Relaxed surfaces of Mn8Si2B3 (Pmmn)

Miller indices refer to the conventional cell with roughly a = 2.9 Å, b = 15.0 Å, c = 6.1 Å. A slab's termination, or an adsorbate's site, needn't be the most stable one. Unless it was free, the lattice is the bulk crystal's, which may come from another functional.

A (001) slab with Mn2Si4 beyond the crystal's formula (B24Mn66Si20, net moment 5.3 μB), relaxed in r2SCAN:
110
Lattice="3.0142 0 0 0 30.4578 0 0 0 27.2547" pbc="T T F"
Si 2.261 24.676 7.185
Si 2.261 28.669 7.189
Mn 2.261 3.836 7.276
Si 2.261 9.42 7.261
Si 2.261 13.39 7.262
Si 0.754 1.917 7.713
Si 0.754 5.749 7.739
Mn 0.754 26.661 7.685
Mn 0.754 11.415 7.761
Mn 0.754 8.056 8.722
Mn 0.754 23.385 8.682
Mn 0.754 30.044 8.653
Mn 0.754 14.673 8.755
Mn 0.754 19.014 9.054
Mn 0.754 3.823 9.384
Mn 2.261 27.977 9.549
Mn 2.261 10.105 9.629
Mn 2.261 12.682 9.642
Mn 2.261 21.174 9.624
Mn 2.261 25.387 9.561
Mn 2.261 1.703 9.698
Mn 2.261 5.936 9.727
Mn 2.261 16.87 9.662
B 2.261 23.274 10.319
B 2.261 30.065 10.336
B 2.261 8.024 10.4
B 2.261 14.784 10.388
B 0.754 26.671 10.378
B 0.754 11.403 10.464
B 0.754 22.42 10.726
B 0.754 0.442 10.794
B 2.261 3.818 10.809
B 0.754 7.185 10.849
B 0.754 15.641 10.787
B 2.261 19.025 10.786
Mn 0.754 24.518 11.401
Mn 0.754 28.812 11.412
Mn 0.754 2.504 11.548
Mn 0.754 9.267 11.494
Mn 0.754 13.55 11.486
Mn 0.754 17.74 11.475
Mn 0.754 20.324 11.454
Mn 0.754 5.12 11.566
Mn 2.261 26.668 11.774
Mn 2.261 11.405 11.859
Mn 2.261 22.366 12.406
Mn 2.261 0.464 12.469
Mn 2.261 7.155 12.525
Mn 2.261 15.703 12.465
Mn 2.261 19.042 13.236
Mn 2.261 3.804 13.324
Si 2.261 24.749 13.336
Si 2.261 9.514 13.442
Si 2.261 13.315 13.42
Si 2.261 28.563 13.358
Si 0.754 17.143 13.835
Si 0.754 20.944 13.813
Si 0.754 1.895 13.897
Si 0.754 5.709 13.919
Mn 0.754 26.654 13.931
Mn 0.754 11.416 14.019
Mn 0.754 23.303 14.73
Mn 0.754 8.091 14.849
Mn 0.754 14.755 14.79
Mn 0.754 29.994 14.785
Mn 0.754 19.053 15.395
Mn 0.754 3.789 15.481
Mn 2.261 25.338 15.688
Mn 2.261 27.954 15.707
Mn 2.261 1.646 15.843
Mn 2.261 10.134 15.8
Mn 2.261 12.718 15.779
Mn 2.261 16.908 15.769
Mn 2.261 21.191 15.76
Mn 2.261 5.94 15.853
B 2.261 23.273 16.406
B 0.754 26.64 16.446
B 2.261 8.038 16.529
B 0.754 11.432 16.469
B 2.261 14.816 16.468
B 2.261 30.016 16.46
B 2.261 19.054 16.791
B 0.754 0.393 16.919
B 2.261 3.787 16.877
B 0.754 7.183 16.935
B 0.754 15.674 16.867
B 0.754 22.434 16.855
Mn 0.754 24.521 17.528
Mn 0.754 9.283 17.631
Mn 0.754 13.588 17.593
Mn 0.754 17.776 17.612
Mn 0.754 20.353 17.626
Mn 0.754 28.754 17.557
Mn 0.754 2.481 17.706
Mn 0.754 5.071 17.693
Mn 2.261 26.635 17.871
Mn 2.261 11.444 18.2
Mn 2.261 15.785 18.5
Mn 2.261 22.402 18.532
Mn 2.261 0.414 18.601
Mn 2.261 7.073 18.572
Mn 2.261 19.043 19.494
Si 2.261 24.709 19.515
Si 2.261 28.54 19.542
Mn 2.261 3.797 19.57
Si 0.754 17.067 19.993
Si 0.754 21.038 19.994
Mn 0.754 26.621 19.979
Si 0.754 1.789 20.066
Si 0.754 5.782 20.069

A (001) slab with Mn8Si6 beyond the crystal's formula (B24Mn72Si22, net moment 33.3 μB), relaxed in r2SCAN:
118
Lattice="6.0284 0 0 0 15.2289 0 0 0 28.8833" pbc="T T F"
Mn 2.261 0.377 7.317
Mn 5.27 0.573 7.466
Si 2.455 13.326 7.948
Mn 5.281 3.75 8.013
Si 5.093 13.437 7.993
Mn 2.257 4.026 8.053
Si 5.488 9.464 8.086
Si 0.881 1.983 8.536
Si 3.641 1.987 8.542
Si 3.941 5.749 8.502
Si 0.586 5.759 8.515
Mn 3.845 11.325 8.534
Mn 0.705 11.544 8.524
Mn 0.691 8.019 9.542
Mn 3.869 8.077 9.474
Mn 0.757 14.767 9.484
Mn 3.756 14.837 9.559
Mn 3.765 3.825 10.148
Mn 0.757 3.824 10.15
Mn 2.245 10.116 10.336
Mn 2.279 12.719 10.342
Mn 5.28 1.661 10.431
Mn 2.273 5.935 10.42
Mn 5.283 10.13 10.394
Mn 5.257 12.733 10.388
Mn 2.257 1.656 10.547
Mn 5.272 5.947 10.57
B 2.267 8.03 11.128
B 5.281 8.035 11.194
B 0.748 11.442 11.198
B 3.771 11.417 11.201
B 2.258 14.809 11.168
B 5.274 14.81 11.167
B 0.747 0.427 11.605
B 3.773 0.436 11.627
B 2.262 3.776 11.573
B 5.275 3.81 11.564
B 0.77 7.189 11.625
B 3.761 7.198 11.609
Mn 3.767 9.28 12.241
Mn 0.757 13.565 12.238
Mn 0.734 2.497 12.334
Mn 3.788 2.5 12.333
Mn 0.777 5.112 12.337
Mn 3.747 5.113 12.341
Mn 0.754 9.28 12.252
Mn 3.762 13.569 12.257
Mn 2.259 11.419 12.576
Mn 5.273 11.424 12.6
Mn 2.259 0.463 13.29
Mn 5.277 0.453 13.287
Mn 5.275 7.149 13.29
Mn 2.264 7.164 13.284
Mn 2.26 3.793 14.114
Mn 5.277 3.814 14.112
Si 2.268 9.526 14.183
Si 5.266 9.518 14.189
Si 2.25 13.321 14.189
Si 5.284 13.326 14.187
Si 0.745 1.903 14.696
Si 3.778 1.907 14.694
Si 0.762 5.711 14.695
Si 3.76 5.703 14.7
Mn 0.751 11.415 14.771
Mn 3.768 11.435 14.769
Mn 0.753 8.08 15.593
Mn 3.764 8.065 15.599
Mn 0.752 14.775 15.596
Mn 3.769 14.766 15.594
Mn 0.755 3.805 16.283
Mn 3.769 3.809 16.308
Mn 2.281 10.116 16.543
Mn 5.251 10.117 16.547
Mn 5.295 12.732 16.549
Mn 2.267 1.66 16.627
Mn 5.272 1.664 16.645
Mn 2.261 5.949 16.642
Mn 5.274 5.949 16.631
Mn 2.24 12.729 16.55
B 2.268 8.031 17.274
B 5.258 8.04 17.258
B 0.753 11.419 17.32
B 3.767 11.453 17.31
B 2.256 14.793 17.256
B 5.282 14.802 17.278
B 0.755 0.419 17.717
B 3.77 0.42 17.715
B 2.257 3.812 17.682
B 5.281 3.787 17.685
B 0.748 7.194 17.69
B 3.761 7.198 17.756
Mn 0.757 9.282 18.313
Mn 3.771 13.573 18.337
Mn 0.771 2.496 18.496
Mn 3.749 2.51 18.541
Mn 0.746 5.099 18.489
Mn 3.783 5.113 18.547
Mn 3.755 9.294 18.463
Mn 0.749 13.568 18.453
Mn 2.263 11.404 18.735
Mn 5.271 11.405 18.733
Mn 2.272 0.392 19.324
Mn 5.337 7.21 19.342
Mn 5.272 0.462 19.4
Mn 2.159 7.152 19.41
Mn 2.184 3.904 20.349
Si 2.388 13.242 20.341
Si 5.147 13.245 20.347
Mn 5.324 3.685 20.359
Si 2.087 9.48 20.381
Si 5.443 9.47 20.368
Si 0.541 5.765 20.798
Mn 3.771 11.203 20.831
Si 0.935 1.792 20.89
Si 3.573 1.902 20.936
Mn 0.747 11.479 20.87
Mn 0.758 14.656 21.418
Mn 3.767 14.852 21.567

A (001) slab with Mn6Si4 beyond the crystal's formula (B24Mn70Si20, net moment 27.3 μB), relaxed in r2SCAN:
114
Lattice="6.0284 0 0 0 15.2289 0 0 0 28.8833" pbc="T T F"
Mn 5.274 0.634 7.5
Mn 5.274 3.627 8.034
Mn 2.26 4.004 8.033
Si 5.273 13.508 7.996
Si 2.255 9.602 8.074
Si 1.005 1.901 8.481
Si 3.515 1.901 8.48
Si 0.571 5.707 8.484
Si 3.95 5.707 8.483
Mn 0.851 11.669 8.556
Mn 3.669 11.666 8.557
Mn 0.843 8.037 9.45
Mn 3.677 8.039 9.448
Mn 0.74 14.759 9.525
Mn 3.78 14.76 9.525
Mn 0.76 3.8 10.139
Mn 3.761 3.8 10.139
Mn 5.275 10.144 10.293
Mn 5.274 1.672 10.391
Mn 2.26 5.918 10.436
Mn 2.26 10.154 10.381
Mn 5.274 12.738 10.374
Mn 5.274 5.953 10.544
Mn 2.261 12.742 10.456
Mn 2.261 1.657 10.586
B 5.275 8.043 11.108
B 2.261 8.033 11.157
B 0.753 11.456 11.211
B 3.768 11.456 11.211
B 2.261 14.805 11.173
B 5.274 14.81 11.18
B 0.749 0.428 11.618
B 3.772 0.428 11.62
B 2.26 3.79 11.584
B 5.274 3.797 11.565
B 0.751 7.201 11.592
B 3.77 7.202 11.591
Mn 0.748 9.284 12.233
Mn 3.773 9.285 12.23
Mn 0.734 2.5 12.332
Mn 3.787 2.499 12.332
Mn 0.76 5.116 12.327
Mn 3.761 5.115 12.328
Mn 0.743 13.57 12.263
Mn 3.777 13.57 12.269
Mn 2.26 11.42 12.611
Mn 5.275 11.414 12.589
Mn 2.26 0.466 13.299
Mn 5.275 0.457 13.291
Mn 2.26 7.158 13.274
Mn 5.275 7.161 13.27
Mn 2.261 3.806 14.103
Mn 5.274 3.816 14.106
Si 2.264 9.511 14.187
Si 5.271 9.518 14.189
Si 2.254 13.319 14.196
Si 5.281 13.315 14.196
Si 0.747 1.914 14.687
Si 3.774 1.91 14.687
Si 0.757 5.711 14.694
Si 3.764 5.718 14.696
Mn 0.754 11.413 14.777
Mn 3.767 11.423 14.78
Mn 0.753 8.068 15.613
Mn 3.769 8.071 15.61
Mn 0.753 14.772 15.593
Mn 3.768 14.763 15.585
Mn 0.754 3.815 16.294
Mn 3.768 3.809 16.272
Mn 2.251 1.659 16.614
Mn 5.285 1.659 16.62
Mn 2.267 10.114 16.555
Mn 5.269 10.113 16.556
Mn 2.242 12.73 16.552
Mn 5.294 12.729 16.552
Mn 2.255 5.944 16.653
Mn 5.28 5.945 16.65
B 2.258 8.027 17.292
B 5.278 8.027 17.291
B 0.754 11.432 17.319
B 3.768 11.439 17.299
B 2.257 14.801 17.264
B 5.28 14.801 17.265
B 0.754 0.418 17.704
B 3.768 0.423 17.71
B 2.26 3.773 17.672
B 5.276 3.773 17.672
B 3.768 7.195 17.727
B 0.754 7.186 17.775
Mn 0.754 9.276 18.339
Mn 3.768 13.572 18.297
Mn 3.768 2.487 18.427
Mn 3.768 9.311 18.447
Mn 0.754 2.491 18.509
Mn 3.768 5.075 18.503
Mn 0.754 13.557 18.493
Mn 0.753 5.085 18.59
Mn 2.268 11.429 18.744
Mn 5.269 11.429 18.744
Mn 2.248 0.469 19.359
Mn 5.289 0.47 19.359
Mn 2.351 7.19 19.436
Mn 5.185 7.192 19.434
Mn 2.359 3.563 20.326
Mn 5.178 3.56 20.327
Si 2.079 9.522 20.4
Si 5.457 9.522 20.4
Si 2.513 13.327 20.403
Si 5.023 13.328 20.403
Si 3.773 5.627 20.809
Mn 0.754 11.602 20.849
Si 0.756 1.721 20.887
Mn 3.768 11.225 20.851
Mn 0.754 14.595 21.383

A (001) slab with Mn6Si4 beyond the crystal's formula (B24Mn70Si20, net moment 28.3 μB), relaxed in r2SCAN:
114
Lattice="3.0142 0 0 0 30.4578 0 0 0 28.8833" pbc="T T F"
Mn 2.261 0.438 7.39
Mn 2.261 3.848 8.008
Si 2.261 24.623 8.037
Si 2.261 28.584 8.005
Mn 2.261 19.094 8.052
Si 0.754 1.952 8.547
Si 0.754 5.745 8.468
Si 0.754 17.163 8.48
Si 0.754 20.994 8.515
Mn 0.754 26.6 8.537
Mn 0.754 11.412 8.59
Mn 0.754 8.107 9.448
Mn 0.754 14.776 9.443
Mn 0.754 23.286 9.505
Mn 0.754 30.023 9.534
Mn 0.754 3.827 10.127
Mn 0.754 19.041 10.16
Mn 2.261 10.144 10.374
Mn 2.261 12.717 10.363
Mn 2.261 25.343 10.399
Mn 2.261 27.943 10.376
Mn 2.261 1.646 10.486
Mn 2.261 5.958 10.473
Mn 2.261 16.9 10.485
Mn 2.261 21.161 10.503
B 2.261 8.049 11.149
B 2.261 14.808 11.15
B 0.754 11.431 11.246
B 2.261 23.252 11.167
B 0.754 26.654 11.21
B 2.261 30.027 11.17
B 0.754 0.425 11.618
B 2.261 3.786 11.552
B 0.754 7.203 11.603
B 0.754 15.653 11.61
B 2.261 19.048 11.592
B 0.754 22.413 11.622
Mn 0.754 9.27 12.242
Mn 0.754 13.585 12.242
Mn 0.754 2.497 12.322
Mn 0.754 5.115 12.316
Mn 0.754 17.726 12.333
Mn 0.754 20.344 12.347
Mn 0.754 24.502 12.257
Mn 0.754 28.788 12.251
Mn 2.261 11.428 12.597
Mn 2.261 26.649 12.608
Mn 2.261 0.456 13.287
Mn 2.261 7.155 13.278
Mn 2.261 15.688 13.287
Mn 2.261 22.387 13.29
Mn 2.261 3.805 14.096
Mn 2.261 19.037 14.113
Si 2.261 9.516 14.18
Si 2.261 13.33 14.185
Si 2.261 24.747 14.2
Si 2.261 28.551 14.197
Si 0.754 1.907 14.686
Si 0.754 5.711 14.684
Si 0.754 17.128 14.698
Si 0.754 20.941 14.703
Mn 0.754 11.421 14.771
Mn 0.754 26.652 14.787
Mn 0.754 8.071 15.594
Mn 0.754 14.77 15.596
Mn 0.754 23.303 15.606
Mn 0.754 30.002 15.597
Mn 0.754 3.809 16.275
Mn 0.754 19.03 16.286
Mn 2.261 10.113 16.536
Mn 2.261 12.732 16.55
Mn 2.261 1.67 16.632
Mn 2.261 5.956 16.627
Mn 2.261 16.873 16.641
Mn 2.261 21.188 16.641
Mn 2.261 25.343 16.568
Mn 2.261 27.96 16.561
B 2.261 8.045 17.262
B 0.754 11.41 17.291
B 2.261 14.804 17.274
B 2.261 23.255 17.28
B 0.754 26.672 17.331
B 2.261 30.033 17.266
B 2.261 19.027 17.637
B 0.754 0.431 17.713
B 2.261 3.804 17.674
B 0.754 7.206 17.717
B 0.754 15.65 17.734
B 0.754 22.409 17.734
Mn 0.754 9.296 18.381
Mn 0.754 13.557 18.399
Mn 0.754 24.5 18.411
Mn 0.754 28.811 18.398
Mn 0.754 2.515 18.507
Mn 0.754 5.115 18.484
Mn 0.754 17.74 18.52
Mn 0.754 20.314 18.509
Mn 2.261 11.417 18.723
Mn 2.261 26.631 18.757
Mn 2.261 0.434 19.349
Mn 2.261 7.172 19.378
Mn 2.261 15.682 19.441
Mn 2.261 22.351 19.435
Mn 2.261 3.858 20.346
Mn 2.261 19.046 20.294
Si 2.261 28.506 20.337
Si 2.261 9.464 20.368
Si 2.261 13.295 20.403
Si 2.261 24.712 20.415
Si 0.754 5.835 20.846
Mn 0.754 11.364 20.831
Si 0.754 1.874 20.878
Mn 0.754 26.61 20.875
Mn 0.754 30.02 21.493

A (001) slab with Mn4Si2 beyond the crystal's formula (B24Mn68Si18, net moment 24.4 μB), relaxed in r2SCAN:
110
Lattice="3.0142 0 0 0 30.4578 0 0 0 27.2547" pbc="T T F"
Mn 2.261 3.807 7.203
Si 2.261 13.388 7.194
Mn 2.261 18.989 7.23
Si 0.754 1.892 7.656
Si 0.754 5.723 7.655
Mn 0.754 11.364 7.722
Si 0.754 17.081 7.686
Si 0.754 20.918 7.666
Mn 0.754 26.66 7.784
Mn 0.754 8.1 8.62
Mn 0.754 23.306 8.631
Mn 0.754 29.981 8.638
Mn 0.754 14.768 8.659
Mn 0.754 3.808 9.317
Mn 0.754 19.033 9.339
Mn 2.261 10.132 9.572
Mn 2.261 12.711 9.57
Mn 2.261 25.361 9.56
Mn 2.261 27.936 9.567
Mn 2.261 1.662 9.663
Mn 2.261 5.956 9.661
Mn 2.261 16.914 9.682
Mn 2.261 21.177 9.67
B 2.261 8.047 10.331
B 2.261 14.816 10.334
B 2.261 23.269 10.339
B 2.261 30.028 10.34
B 0.754 11.419 10.426
B 0.754 26.648 10.447
B 0.754 0.419 10.794
B 2.261 3.81 10.752
B 0.754 7.2 10.785
B 0.754 15.652 10.785
B 2.261 19.026 10.775
B 0.754 22.424 10.797
Mn 0.754 9.267 11.433
Mn 0.754 13.567 11.432
Mn 0.754 24.491 11.436
Mn 0.754 28.809 11.439
Mn 0.754 2.498 11.506
Mn 0.754 5.121 11.506
Mn 0.754 17.726 11.524
Mn 0.754 20.348 11.513
Mn 2.261 11.423 11.798
Mn 2.261 26.649 11.796
Mn 2.261 0.461 12.469
Mn 2.261 7.154 12.466
Mn 2.261 15.682 12.46
Mn 2.261 22.384 12.473
Mn 2.261 3.809 13.281
Mn 2.261 19.035 13.286
Si 2.261 9.516 13.376
Si 2.261 13.33 13.378
Si 2.261 24.742 13.379
Si 2.261 28.557 13.379
Si 0.754 1.901 13.876
Si 0.754 5.716 13.876
Si 0.754 17.128 13.877
Si 0.754 20.942 13.879
Mn 0.754 11.423 13.968
Mn 0.754 26.649 13.974
Mn 0.754 8.074 14.781
Mn 0.754 14.776 14.795
Mn 0.754 23.304 14.789
Mn 0.754 29.997 14.785
Mn 0.754 3.809 15.459
Mn 0.754 19.035 15.456
Mn 2.261 10.11 15.741
Mn 2.261 12.732 15.731
Mn 2.261 25.337 15.749
Mn 2.261 27.959 15.748
Mn 2.261 1.648 15.816
Mn 2.261 5.967 15.819
Mn 2.261 16.891 15.823
Mn 2.261 21.191 15.821
B 2.261 8.034 16.458
B 0.754 11.432 16.479
B 2.261 14.806 16.47
B 2.261 23.258 16.469
B 0.754 26.648 16.503
B 2.261 30.039 16.461
B 2.261 3.81 16.808
B 2.261 19.039 16.829
B 0.754 0.429 16.915
B 0.754 7.189 16.916
B 0.754 15.642 16.921
B 0.754 22.411 16.923
Mn 0.754 9.281 17.585
Mn 0.754 13.544 17.573
Mn 0.754 24.501 17.594
Mn 0.754 28.796 17.592
Mn 0.754 2.522 17.688
Mn 0.754 5.097 17.695
Mn 0.754 17.747 17.685
Mn 0.754 20.325 17.682
Mn 2.261 11.425 17.915
Mn 2.261 26.65 17.938
Mn 2.261 0.476 18.617
Mn 2.261 7.152 18.623
Mn 2.261 15.69 18.596
Mn 2.261 22.358 18.635
Mn 2.261 3.798 19.471
Mn 2.261 19.094 19.533
Si 2.261 9.54 19.589
Si 2.261 13.377 19.569
Si 2.261 24.735 19.599
Si 2.261 28.566 19.598
Mn 0.754 11.469 20.025
Si 0.754 17.07 20.061
Mn 0.754 26.651 20.052

A (001) slab with Mn8Si2 beyond the crystal's formula (B24Mn72Si18, net moment 40.2 μB), relaxed in r2SCAN:
114
Lattice="6.0284 0 0 0 15.2289 0 0 0 28.8833" pbc="T T F"
Mn 5.276 0.577 7.527
Mn 2.251 13.686 7.706
Mn 5.275 3.586 8.032
Mn 2.261 3.977 8.043
Si 5.279 13.425 7.991
Si 1.012 1.869 8.479
Si 3.51 1.869 8.478
Si 0.561 5.683 8.476
Si 3.961 5.684 8.476
Mn 0.694 11.357 8.534
Mn 3.827 11.362 8.535
Mn 0.719 8.077 9.436
Mn 3.802 8.077 9.438
Mn 0.697 14.807 9.583
Mn 3.823 14.804 9.579
Mn 0.761 3.802 10.141
Mn 3.761 3.803 10.14
Mn 2.26 12.725 10.306
Mn 5.274 1.687 10.387
Mn 2.26 5.942 10.404
Mn 2.259 10.12 10.351
Mn 5.276 10.123 10.385
Mn 5.275 12.711 10.382
Mn 2.261 1.673 10.6
Mn 5.275 5.952 10.556
B 2.26 8.039 11.135
B 5.275 8.042 11.16
B 0.757 11.425 11.216
B 3.764 11.423 11.214
B 2.261 14.814 11.176
B 5.274 14.814 11.202
B 0.748 0.436 11.641
B 3.773 0.435 11.639
B 2.261 3.782 11.585
B 5.275 3.802 11.564
B 0.761 7.197 11.605
B 3.76 7.197 11.604
Mn 0.757 9.27 12.248
Mn 3.763 9.27 12.239
Mn 0.762 13.558 12.246
Mn 0.728 2.506 12.343
Mn 3.793 2.504 12.341
Mn 0.77 5.116 12.327
Mn 3.751 5.116 12.327
Mn 3.759 13.557 12.25
Mn 2.261 11.423 12.581
Mn 5.274 11.421 12.595
Mn 5.275 0.446 13.295
Mn 2.261 0.459 13.297
Mn 5.275 7.15 13.286
Mn 2.261 7.16 13.286
Mn 2.261 3.806 14.112
Mn 5.274 3.823 14.115
Si 2.269 9.519 14.185
Si 5.266 9.515 14.186
Si 2.255 13.318 14.19
Si 5.28 13.319 14.186
Si 0.748 1.91 14.697
Si 3.774 1.911 14.693
Si 0.762 5.714 14.697
Si 3.76 5.71 14.699
Mn 0.754 11.405 14.768
Mn 3.767 11.422 14.772
Mn 0.754 8.079 15.598
Mn 3.768 8.069 15.597
Mn 0.754 14.783 15.588
Mn 3.767 14.769 15.586
Mn 0.754 3.808 16.289
Mn 3.767 3.806 16.302
Mn 2.235 12.724 16.542
Mn 5.3 12.723 16.54
Mn 2.27 1.672 16.633
Mn 5.266 1.671 16.638
Mn 2.265 5.959 16.644
Mn 5.271 5.959 16.635
Mn 2.277 10.113 16.556
Mn 5.258 10.113 16.556
B 2.256 14.794 17.244
B 5.28 14.792 17.242
B 2.268 8.032 17.28
B 5.267 8.032 17.278
B 0.754 11.427 17.319
B 3.767 11.446 17.298
B 0.754 0.415 17.681
B 3.768 0.415 17.707
B 2.265 3.806 17.669
B 5.271 3.804 17.667
B 0.753 7.187 17.723
B 3.768 7.19 17.749
Mn 0.753 9.277 18.327
Mn 3.768 13.556 18.283
Mn 0.753 2.518 18.501
Mn 0.752 5.106 18.498
Mn 3.769 5.109 18.533
Mn 3.768 9.286 18.479
Mn 0.754 13.542 18.496
Mn 3.768 2.504 18.577
Mn 2.267 11.426 18.743
Mn 5.268 11.426 18.742
Mn 2.205 0.425 19.304
Mn 5.331 0.422 19.301
Mn 2.227 7.152 19.446
Mn 5.31 7.152 19.448
Mn 2.202 3.867 20.348
Mn 5.335 3.872 20.349
Si 2.067 9.545 20.407
Si 5.468 9.546 20.407
Si 2.518 13.36 20.405
Si 5.016 13.36 20.404
Mn 3.767 11.252 20.841
Si 0.749 1.804 20.892
Mn 0.753 11.643 20.852
Mn 3.777 1.543 21.177
Mn 0.753 14.652 21.356

A (001) slab with Mn2 beyond the crystal's formula (B12Mn34Si8, net moment 13.5 μB), relaxed in r2SCAN:
54
Lattice="3.0142 0 0 0 15.2289 0 0 0 27.2547" pbc="T T F"
Mn 2.261 3.807 7.203
Si 0.754 1.892 7.656
Si 0.754 5.722 7.656
Mn 0.754 11.422 7.784
Mn 0.754 8.089 8.639
Mn 0.754 14.755 8.639
Mn 0.754 3.807 9.317
Mn 2.261 10.135 9.566
Mn 2.261 12.708 9.566
Mn 2.261 1.661 9.663
Mn 2.261 5.953 9.663
B 2.261 8.044 10.34
B 2.261 14.8 10.34
B 0.754 11.422 10.449
B 0.754 0.42 10.794
B 2.261 3.807 10.753
B 0.754 7.194 10.794
Mn 0.754 9.262 11.439
Mn 0.754 13.581 11.439
Mn 0.754 2.497 11.507
Mn 0.754 5.117 11.507
Mn 2.261 11.422 11.797
Mn 2.261 0.46 12.469
Mn 2.261 7.154 12.469
Mn 2.261 3.807 13.282
Si 2.261 9.514 13.379
Si 2.261 13.329 13.379
Si 0.754 1.9 13.876
Si 0.754 5.715 13.876
Mn 0.754 11.422 13.973
Mn 0.754 8.075 14.785
Mn 0.754 14.769 14.785
Mn 0.754 3.807 15.457
Mn 2.261 10.112 15.748
Mn 2.261 12.732 15.748
Mn 2.261 1.648 15.816
Mn 2.261 5.967 15.816
B 2.261 8.034 16.46
B 0.754 11.422 16.502
B 2.261 14.809 16.46
B 2.261 3.807 16.806
B 0.754 0.429 16.915
B 0.754 7.185 16.915
Mn 0.754 9.276 17.592
Mn 0.754 13.568 17.592
Mn 0.754 2.521 17.689
Mn 0.754 5.094 17.689
Mn 2.261 11.422 17.938
Mn 2.261 0.474 18.616
Mn 2.261 7.14 18.616
Mn 2.261 3.807 19.471
Si 2.261 9.507 19.599
Si 2.261 13.337 19.599
Mn 0.754 11.422 20.052

A (001) slab with C added as an adsorbate (B24CMn64Si16, net moment 4.3 μB), relaxed in RPBE with the first 68 atoms held:
105
Lattice="5.9249 0 0 0 15.045 0 0 0 25.6521" pbc="T T F"
Si 0.741 1.731 5.973
Si 3.703 1.731 5.973
Si 0.741 5.791 5.973
Si 3.703 5.791 5.973
Mn 0.741 11.284 6.063
Mn 3.703 11.284 6.063
Mn 2.222 3.761 6.477
Mn 5.184 3.761 6.477
Si 2.222 9.329 6.503
Si 5.184 9.329 6.503
Si 2.222 13.238 6.503
Si 5.184 13.238 6.503
Mn 2.222 0.445 7.499
Mn 5.184 0.445 7.499
Mn 2.222 7.078 7.499
Mn 5.184 7.078 7.499
Mn 2.222 11.284 8.101
Mn 5.184 11.284 8.101
Mn 0.741 2.5 8.246
Mn 3.703 2.5 8.246
Mn 0.741 5.022 8.246
Mn 3.703 5.022 8.246
Mn 0.741 9.172 8.511
Mn 3.703 9.172 8.511
Mn 0.741 13.395 8.511
Mn 3.703 13.395 8.511
B 0.741 0.456 9.063
B 3.703 0.456 9.063
B 2.222 3.761 9.093
B 5.184 3.761 9.093
B 0.741 7.067 9.063
B 3.703 7.067 9.063
B 2.222 7.978 9.547
B 5.184 7.978 9.547
B 0.741 11.284 9.517
B 3.703 11.284 9.517
B 2.222 14.589 9.547
B 5.184 14.589 9.547
Mn 2.222 1.64 10.118
Mn 5.184 1.64 10.118
Mn 2.222 5.882 10.118
Mn 5.184 5.882 10.118
Mn 2.222 10.016 10.335
Mn 5.184 10.016 10.335
Mn 2.222 12.552 10.335
Mn 5.184 12.552 10.335
Mn 0.741 3.761 10.522
Mn 3.703 3.761 10.522
Mn 0.741 7.998 11.16
Mn 3.703 7.998 11.16
Mn 0.741 14.569 11.16
Mn 3.703 14.569 11.16
Mn 0.741 11.284 11.992
Mn 3.703 11.284 11.992
Si 0.741 1.842 12.064
Si 3.703 1.842 12.064
Si 0.741 5.681 12.064
Si 3.703 5.681 12.064
Si 2.222 9.364 12.648
Si 5.184 9.364 12.648
Si 2.222 13.203 12.648
Si 5.184 13.203 12.648
Mn 2.222 3.761 12.72
Mn 5.184 3.761 12.72
Mn 2.222 0.476 13.552
Mn 5.184 0.476 13.552
Mn 2.222 7.047 13.552
Mn 5.184 7.047 13.552
Mn 2.216 11.283 14.207
Mn 5.19 11.283 14.207
Mn 0.741 2.53 14.338
Mn 3.703 2.511 14.41
Mn 3.703 5.009 14.385
Mn 0.741 5.017 14.458
Mn 0.741 9.158 14.62
Mn 3.703 9.163 14.625
Mn 0.741 13.393 14.648
Mn 3.703 13.4 14.61
B 0.741 0.445 15.089
B 3.703 0.466 15.176
B 0.741 7.077 15.18
B 3.703 7.055 15.182
B 2.225 3.754 15.314
B 5.181 3.754 15.314
B 2.224 7.97 15.63
B 5.182 7.97 15.63
B 3.703 11.297 15.648
B 2.223 14.597 15.617
B 5.183 14.597 15.617
B 0.741 11.28 15.661
Mn 2.212 5.903 16.137
Mn 5.194 5.903 16.137
Mn 2.182 1.626 16.168
Mn 5.224 1.626 16.168
Mn 2.227 9.963 16.563
Mn 5.179 9.963 16.563
Mn 2.225 12.606 16.593
Mn 5.181 12.606 16.593
Mn 0.741 3.669 16.896
Mn 3.703 3.81 16.916
Mn 0.741 14.82 17.242
Mn 0.741 7.848 17.313
Mn 3.703 7.867 17.311
Mn 3.703 14.667 17.29
C 0.741 1.744 17.435
